Relaxed surfaces of Mn3In2Cl8 (P63/mmc)

Miller indices refer to the conventional cell with roughly a = 7.5 Å, c = 14.8 Å. A slab's termination, or an adsorbate's site, needn't be the most stable one. Unless it was free, the lattice is the bulk crystal's, which may come from another functional.

A (11-21) slab (96 Cl, 24 In and 36 Mn atoms), relaxed in r2SCAN+rVV10 with the first 56 atoms held:
156
Lattice="12.7446 0 0 0 30.5041 0 0 0 25.0647" pbc="T T F"
In 2.123 8.115 10.739
In 8.495 23.367 10.739
In 6.371 8.11 10.756
In -0.001 23.362 10.756
Cl 11.655 2.74 11.256
Cl 10.623 10.3 11.283
Cl 4.19 10.357 11.299
Cl 5.282 17.992 11.256
Cl 4.25 25.553 11.283
Cl 10.562 25.609 11.299
Cl 5.278 2.723 11.352
Cl 11.65 17.975 11.352
Mn 3.179 4.082 11.632
Mn 9.565 4.079 11.631
Mn 0 11.703 11.644
Mn 3.193 19.331 11.631
Mn 9.551 19.334 11.632
Mn 6.372 26.955 11.644
Cl 1.09 5.44 11.926
Cl 7.462 20.692 11.926
Cl 7.466 5.41 12.019
Cl 2.122 13.111 11.982
Cl 8.555 13.054 11.969
Cl 1.094 20.662 12.019
Cl 2.182 28.306 11.969
Cl 8.494 28.363 11.982
In 0.001 0.041 12.541
In 4.249 0.045 12.524
In 6.373 15.293 12.541
In 10.622 15.297 12.524
Cl 1.09 9.923 13.04
Cl 7.462 25.175 13.04
Cl 8.494 2.231 13.068
Cl 2.182 2.288 13.083
Cl 7.466 9.905 13.136
Cl 2.122 17.483 13.068
Cl 8.555 17.54 13.083
Cl 1.094 25.157 13.136
Mn 6.372 3.634 13.428
Mn 3.179 11.261 13.416
Mn 9.565 11.264 13.416
Mn 0 18.886 13.428
Mn 3.193 26.516 13.416
Mn 9.551 26.513 13.416
Cl 11.655 12.623 13.711
Cl 5.282 27.875 13.711
Cl 4.25 5.042 13.766
Cl 10.562 4.984 13.754
Cl 5.278 12.593 13.804
Cl 4.19 20.236 13.754
Cl 10.623 20.294 13.766
Cl 11.65 27.845 13.804
In -0.001 7.224 14.325
In 8.495 7.228 14.308
In 2.123 22.48 14.308
In 6.371 22.476 14.325
In 8.399 9.767 6.734
Cl 4.839 3.665 7.137
Cl 11.22 18.888 7.152
Cl 11.389 4.107 7.712
Cl 4.997 19.406 7.731
Cl 4.111 26.608 7.692
Cl 10.528 10.938 7.792
Cl 4.426 11.694 7.821
Cl 10.745 26.916 7.811
Cl 8.087 6.965 8.019
Cl 1.751 22.28 8.189
Mn 3.213 4.692 8.348
Cl 1.311 6.088 8.299
Mn 9.606 19.934 8.35
Cl 7.701 21.334 8.288
Cl 8.185 13.694 8.424
Mn 9.472 5.213 8.535
In 4.934 24.265 8.503
Cl 1.693 29.148 8.491
In 10.709 0.889 8.592
In 4.299 16.192 8.564
Mn 3.058 20.474 8.574
In 5.968 1.374 8.715
Cl 2.093 14.496 8.673
In 12.347 16.552 8.732
Cl 8.468 29.736 8.69
Mn 12.681 27.635 8.925
Mn 6.301 12.433 9.015
Cl 8.491 3.215 9.474
Cl 7.566 10.482 9.52
Cl 2.121 18.44 9.491
Cl 1.25 25.798 9.55
Cl 7.435 26.092 9.527
Cl 2.031 2.954 9.593
Cl 1.101 10.847 9.555
Cl 8.404 18.208 9.598
Mn 9.66 12.12 9.726
Mn 2.949 12.406 9.689
Mn 3.143 27.546 9.703
Mn 9.351 27.673 9.695
Mn 12.718 4.535 9.844
Mn 6.347 19.781 9.849
Cl 4.283 5.789 10.192
Cl 11.637 13.497 10.202
Cl 10.643 21.05 10.207
Cl 5.248 28.761 10.254
Cl 5.01 13.851 10.407
Cl 11.405 29.037 10.406
Cl 10.703 6.062 10.45
Cl 4.343 21.303 10.499
Cl 10.731 24.548 14.544
Cl 4.344 9.279 14.593
Cl 11.377 1.515 14.665
Cl 5.009 16.819 14.669
Cl 11.633 17.074 14.803
Cl 5.277 1.831 14.853
Cl 10.649 9.554 14.867
Cl 4.267 24.803 14.853
Mn 6.349 10.798 15.235
Mn 12.73 26.061 15.228
Mn 3.319 3.225 15.318
Mn 9.554 18.313 15.332
Mn 9.279 2.929 15.363
Mn 2.915 18.151 15.365
Cl 2.026 27.647 15.449
Cl 7.456 4.501 15.509
Cl 1.198 4.842 15.549
Cl 8.394 12.389 15.456
Cl 1.047 19.762 15.534
Cl 7.611 20.042 15.516
Cl 2.123 12.111 15.586
Cl 8.497 27.381 15.576
Mn 12.673 2.901 16.088
Mn 6.283 18.215 16.159
In 5.965 29.268 16.35
Cl 8.447 0.828 16.374
In 12.323 13.936 16.372
Cl 2.063 16.076 16.363
Mn 3.14 10.128 16.517
In 4.333 14.451 16.453
Cl 8.069 16.715 16.55
Mn 9.485 25.373 16.488
In 10.674 29.663 16.475
Cl 1.831 1.637 16.625
In 11.241 21.63 16.58
Mn 9.547 10.641 16.699
Mn 3.201 25.911 16.698
Cl 7.663 9.225 16.756
Cl 1.316 24.491 16.77
Cl 8.243 23.53 16.925
Cl 1.762 8.375 17.057
Cl 10.77 3.655 17.235
Cl 4.324 18.934 17.242
Cl 4.181 4.403 17.256
Cl 11.404 26.464 17.337
Cl 5.038 11.246 17.356
Cl 10.484 19.252 17.359
Cl 11.163 11.651 17.938
Cl 4.809 26.942 17.919
In 2.058 5.576 18.324

A (21-32) slab (96 Cl, 24 In and 36 Mn atoms), relaxed in r2SCAN+rVV10 with the first 64 atoms held:
156
Lattice="16.5288 0 0 -6.5465 18.3297 0 0 0 28.0798" pbc="T T F"
In 0.043 2.96 11.361
Cl 12.917 6.087 11.426
Cl 9.591 15.192 11.452
Cl -0.325 10.935 11.647
Mn 13.252 0.308 11.75
Cl 2.91 1.838 11.707
Mn 1.715 9.473 11.75
Cl 3.754 8 11.847
Cl 0.529 17.107 11.785
Cl 10.376 3.742 12.035
Cl 7.051 12.845 12.06
In 3.397 15.971 12.123
Cl 13.704 2.66 12.508
Cl 10.381 11.888 12.564
Cl 0.423 7.528 12.82
In 8.299 1.496 12.897
Mn 2.537 6.061 12.892
Mn 10.802 6.071 12.882
In -3.238 10.66 12.899
Cl 1.327 13.796 12.895
Mn -0.733 15.236 12.882
Mn 7.531 15.227 12.892
Cl -2.798 16.67 12.882
Cl 4.653 4.607 12.956
Cl 11.212 0.254 13.214
Cl 7.901 9.481 13.28
Cl 11.228 8.394 13.742
In -4.867 14.492 13.651
Cl 8.007 17.619 13.716
Cl 1.311 4.137 13.937
Mn 3.351 2.676 14.04
Mn 8.342 11.84 14.04
Cl -2 13.37 13.997
Cl 5.39 1.202 14.137
Cl 2.166 10.309 14.075
Cl 8.687 6.048 14.35
Cl 5.466 15.274 14.325
In 5.034 9.173 14.413
Cl 8.794 14.192 14.798
Cl 12.018 5.091 14.854
Cl 2.06 0.73 15.11
In 14.927 3.862 15.189
Cl 2.963 6.998 15.185
Mn 0.903 8.439 15.172
Mn 9.168 8.429 15.182
Cl -1.162 9.872 15.172
In 3.39 13.028 15.187
Cl -0.257 16.139 15.246
Mn -2.373 17.593 15.182
Mn 5.892 17.603 15.171
Cl 6.303 11.786 15.504
Cl 9.538 2.683 15.57
In 13.298 7.694 15.941
Cl 12.864 1.596 16.032
Cl 9.644 10.821 16.006
Cl -3.598 15.669 16.227
Mn 9.979 5.043 16.33
Cl -0.363 6.572 16.287
Mn -1.559 14.208 16.33
Cl 3.803 3.511 16.365
Cl 0.48 12.734 16.427
Cl 7.103 8.476 16.615
Cl 3.778 17.58 16.64
In 6.671 2.375 16.703
Cl 14.343 0.925 6.365
Cl 6.964 2.422 6.73
In 6.91 11.372 7.046
Cl 4.519 12.746 7.209
Cl 10.778 8.445 7.601
Cl 10 16.179 7.675
In 7.298 16.302 7.805
In 0.35 6.202 8.097
Cl -0.975 17.191 8.119
Mn 5.57 3.546 8.22
Cl 3.347 2.877 8.32
Cl -2.261 7.277 8.266
Cl 1.069 11.853 8.272
Mn 6.968 0.711 8.4
Cl 4.901 9.449 8.444
Mn 14.121 1.563 8.478
Cl 11.418 4.821 8.597
Mn 3.38 11.252 8.576
Cl 7.669 13.563 8.695
In -1.331 10.131 8.824
Cl 14.646 3.807 9.131
Mn 10.684 10.252 9.107
Cl 11.153 12.542 9.112
Cl 2.374 18.033 9.056
Mn 12.049 7.148 9.26
Cl 5.301 5.499 9.441
Cl 1.082 8.612 9.464
Cl 2.416 14.625 9.546
Mn 0.632 16.178 9.564
Cl 12.023 1.431 9.737
In 8.852 4.61 9.663
In -5.098 16.927 9.719
Cl 8.443 10.429 9.838
Cl 15.302 0.314 10.194
Cl 6.203 2.147 10.217
Cl -0.976 14.348 10.41
Cl 12.429 9.335 10.463
Mn 9.11 12.883 10.515
Mn 3.863 3.759 10.627
Mn 12.562 3.763 10.605
Cl 1.932 5.247 10.612
In 6.566 8.244 10.601
Mn 1.023 12.81 10.625
Cl 9.702 6.998 10.811
Cl 3.194 11.453 11.006
Cl 6.265 16.324 10.986
Cl -3.001 12.219 17.055
Cl 10.352 7.379 17.192
Cl 6.813 16.33 17.31
Cl 0.204 2.907 17.398
In 10.256 16.096 17.426
Cl 4.677 0.246 17.481
Mn 10.857 1.567 17.459
Mn -0.797 10.84 17.473
Mn 7.648 10.955 17.536
Mn 2.497 1.776 17.601
Cl 7.759 5.188 17.642
Cl 4.036 14.334 17.648
Cl 1.153 9.267 17.665
Cl 11.263 4.062 18.25
Cl 8.662 13.262 18.23
In 3.81 6.062 18.295
Mn 6.328 13.943 18.458
Mn -0.4 7.312 18.585
Cl -2.2 8.932 18.564
Cl -1.202 14.938 18.715
Mn 4.612 16.678 18.833
Mn 7.862 7.501 18.909
Cl 5.813 11.597 18.937
Cl -5.019 18.293 18.855
In 15.203 0.808 19.051
Cl -1.741 5.363 19.138
Cl 8.592 1.956 19.182
Mn 9.149 4.193 19.396
Cl 8.861 9.68 19.394
Mn -2.919 12.99 19.351
In 1.709 13.656 19.388
Cl 11.769 0.611 19.483
Cl 2.788 3.312 19.566
Mn 0.409 4.115 19.595
Cl 2.24 16.522 19.646
Cl -4.645 14.624 19.686
Cl -0.884 11.751 19.798
Cl 5.8 7.392 19.936
In -0.464 17.536 19.897
Cl 1.317 6.43 20.005
In 11.63 8.511 20.04
Cl 12.111 11.309 20.384
Cl 5.838 15.246 20.408
Cl 9.172 6.158 20.627
In 9.886 13.011 20.905
Cl -0.528 2.526 21.032

A (10-10) slab (32 Cl, 8 In and 12 Mn atoms), relaxed in r2SCAN+rVV10:
52
Lattice="7.3555 0 0 0 14.802 0 0 0 27.0846" pbc="T T F"
In 5.745 11.262 7.954
Cl 1.845 6.581 8.119
Cl 5.38 6.554 8.14
Cl 1.748 1.009 8.163
Cl 5.442 1.035 8.175
In 7.284 2.675 8.696
Mn 7.307 5.413 8.758
Cl 3.625 9.378 9.444
Cl 3.632 13.099 9.479
Cl 7.244 9.34 9.574
Cl 7.241 13.035 9.671
Mn 1.797 7.823 10.225
Mn 5.378 7.811 10.282
Mn 1.774 14.615 10.286
Mn 5.418 14.653 10.334
Cl 7.279 1.474 11.123
Cl 7.28 6.15 11.075
Cl 3.58 1.361 11.321
Cl 3.579 6.302 11.293
In 3.56 11.259 11.897
Cl 1.729 8.897 12.504
Cl 5.436 8.909 12.547
Cl 5.425 13.547 12.597
Cl 1.732 13.562 12.559
In 7.261 3.727 13.444
Mn 3.578 7.532 13.531
Mn 3.578 0.131 13.553
In 7.261 11.128 13.641
Cl 5.436 1.508 14.538
Cl 5.425 6.146 14.487
Cl 1.732 6.161 14.526
Cl 1.729 1.496 14.58
In 3.56 3.858 15.188
Cl 3.58 8.762 15.763
Cl 3.579 13.703 15.791
Cl 7.279 8.875 15.961
Cl 7.28 13.551 16.01
Mn 5.378 0.41 16.803
Mn 1.774 7.214 16.799
Mn 5.418 7.252 16.751
Mn 1.797 0.422 16.86
Cl 7.241 5.634 17.413
Cl 7.244 1.939 17.511
Cl 3.625 1.977 17.641
Cl 3.632 5.698 17.606
Mn 7.307 12.814 18.326
In 7.284 10.076 18.389
Cl 1.748 8.41 18.921
Cl 5.442 8.436 18.909
Cl 5.38 13.955 18.945
Cl 1.845 13.982 18.966
In 5.745 3.861 19.131

A (11-21) slab (96 Cl, 24 In and 36 Mn atoms), relaxed in r2SCAN+rVV10 with the first 60 atoms held:
156
Lattice="12.7446 0 0 0 30.5041 0 0 0 25.0909" pbc="T T F"
Cl 5.282 3.627 10.739
Cl 11.655 18.879 10.739
Cl 11.65 3.61 10.835
Cl 4.25 11.187 10.767
Cl 10.562 11.244 10.782
Cl 5.278 18.862 10.835
Cl 10.623 26.439 10.767
Cl 4.19 26.496 10.782
Mn 3.193 4.965 11.115
Mn 9.551 4.968 11.115
Mn 6.372 12.59 11.127
Mn 3.179 20.22 11.115
Mn 9.565 20.217 11.115
Mn 0 27.842 11.127
Cl 7.462 6.327 11.41
Cl 1.09 21.579 11.41
Cl 1.094 6.297 11.503
Cl 2.182 13.941 11.452
Cl 8.494 13.998 11.465
Cl 7.466 21.549 11.503
Cl 2.122 29.25 11.465
Cl 8.555 29.193 11.452
In 6.373 0.928 12.024
In 10.622 0.932 12.007
In 0.001 16.18 12.024
In 4.249 16.184 12.007
Cl 7.462 10.81 12.524
Cl 1.09 26.062 12.524
Cl 2.122 3.118 12.552
Cl 8.555 3.174 12.567
Cl 1.094 10.792 12.62
Cl 2.182 18.426 12.567
Cl 8.494 18.37 12.552
Cl 7.466 26.044 12.62
Mn 0 4.52 12.912
Mn 9.551 12.148 12.899
Mn 3.193 12.151 12.9
Mn 6.372 19.772 12.912
Mn 3.179 27.4 12.899
Mn 9.565 27.403 12.9
Cl 4.19 5.871 13.237
Cl 10.623 5.928 13.25
Cl 5.282 13.509 13.195
Cl 10.562 21.123 13.237
Cl 4.25 21.18 13.25
Cl 11.655 28.761 13.195
Cl 11.65 13.48 13.288
Cl 5.278 28.732 13.288
In 2.123 8.115 13.792
In 6.371 8.11 13.809
In -0.001 23.362 13.809
In 8.495 23.367 13.792
Cl 11.655 2.74 14.308
Cl 10.623 10.3 14.336
Cl 5.282 17.992 14.308
Cl 4.25 25.553 14.336
Cl 5.278 2.723 14.404
Cl 4.19 10.357 14.352
Cl 11.65 17.975 14.404
Cl 10.562 25.609 14.352
Cl 11.222 4.617 6.628
Cl 11.128 20.016 6.988
Cl 5.034 4.943 7.195
Cl 10.81 12.459 7.283
Cl 4.407 27.765 7.288
Cl 1.428 7.471 7.491
Cl 7.595 22.562 7.459
Mn 9.588 5.636 7.847
Cl 7.657 6.979 7.75
Cl 0.524 22.534 7.763
Cl 1.918 14.579 7.857
Mn 9.218 21.063 7.948
Cl 8.291 29.892 7.859
Mn 3.071 5.984 7.992
Cl 2.167 0.232 8.163
In 4.467 1.957 8.164
In 12.286 2.387 8.196
Cl 8.544 15.276 8.218
In 10.804 16.984 8.157
Mn 6.431 28.471 8.244
Mn 0.061 13.152 8.277
In 6.244 16.898 8.385
Cl 1.533 11.33 8.646
Cl 7.904 26.642 8.628
Cl 1.983 19.571 8.937
Cl 2.157 3.971 8.975
Cl 7.465 11.777 8.996
Mn 12.458 20.492 9.04
Cl 1.167 27.067 8.965
Cl 8.417 3.861 9.051
Cl 8.497 19.05 9.056
Mn 3.05 28.761 9.139
Mn 9.497 13.113 9.308
Mn 6.369 5.458 9.36
Mn 3.09 13.044 9.415
Mn 2.153 22.362 9.354
Mn 9.488 28.359 9.405
Cl 5.2 14.261 9.524
Cl 11.611 29.474 9.532
Cl 10.646 6.729 9.695
Cl 4.396 21.958 9.669
Cl 11.589 14.528 9.84
Cl 10.512 22.073 9.762
Cl 5.214 29.8 9.835
Cl 4.284 6.936 9.877
In 0.28 8.71 9.888
In 6.71 24.029 9.898
In 8.462 9.192 10.124
In 2.182 24.988 10.22
Mn 9.627 4.126 14.824
Mn 12.705 11.699 14.757
Mn 6.295 27.061 14.804
Mn 3.183 4.072 14.872
Cl 2.044 13.257 14.933
Mn 9.455 19.141 14.861
Mn 3.363 19.44 14.874
Cl 8.437 28.553 14.905
Cl 1.056 5.505 14.951
Cl 8.573 13.202 15.005
Cl 7.476 20.646 14.996
Cl 1.306 21.098 15.029
Cl 2.11 28.114 15.095
Cl 7.622 5.713 15.216
In 6.252 14.667 15.9
In 10.625 15.187 15.861
Cl 8.542 17.162 15.905
In 0.008 30.048 15.873
Mn 0.035 19.318 15.98
Cl 2.181 2.262 16.103
Cl 8.423 2.501 16.091
Mn 3.166 11.488 16.208
Mn 9.581 26.833 16.184
Mn 6.333 3.818 16.336
Cl 1.25 10.102 16.277
Cl 1.965 18.009 16.336
Cl 1.184 24.833 16.256
Cl 7.66 25.436 16.292
In 4.452 0.614 16.44
Cl 7.72 9.624 16.428
Mn 3.2 26.188 16.41
Cl 4.389 5.364 16.568
Mn 9.871 10.512 16.613
Cl 10.634 5.257 16.844
Cl 10.763 20.181 16.8
Cl 4.235 20.755 16.794
Cl 11.454 12.298 16.906
Cl 5.091 27.624 16.882
Cl 11.262 27.831 17.33
Cl 4.802 12.468 17.423
In 6.331 22.43 17.423
In 0.179 6.499 17.613
In 8.453 7.028 17.831
Cl 10.847 8.723 17.828
In 1.985 22.576 17.839
Cl 4.163 24.337 17.823
Cl 5.59 2.47 18.127
